Relaxed structures from a DFT study of the gas-phase addition WOF4 + HCl → W(OH)ClF4

They can include metastable forms and fragments. Learned potentials proposed many of the starting structures.

A free molecule (1 Cl, 4 F, 1 H, 1 O and 1 W atoms, singlet), relaxed in ωB97X-D3(BJ):
8
pbc="F F F"
W 0.144 -0.173 -0.231
Cl -1.009 1.602 -1.11
F 1.706 0.806 -0.136
F 0.6 -0.596 -1.969
F 1.103 -1.621 0.402
F -1.305 -1.301 -0.418
O -0.379 0.348 1.437
H -0.859 0.936 2.027
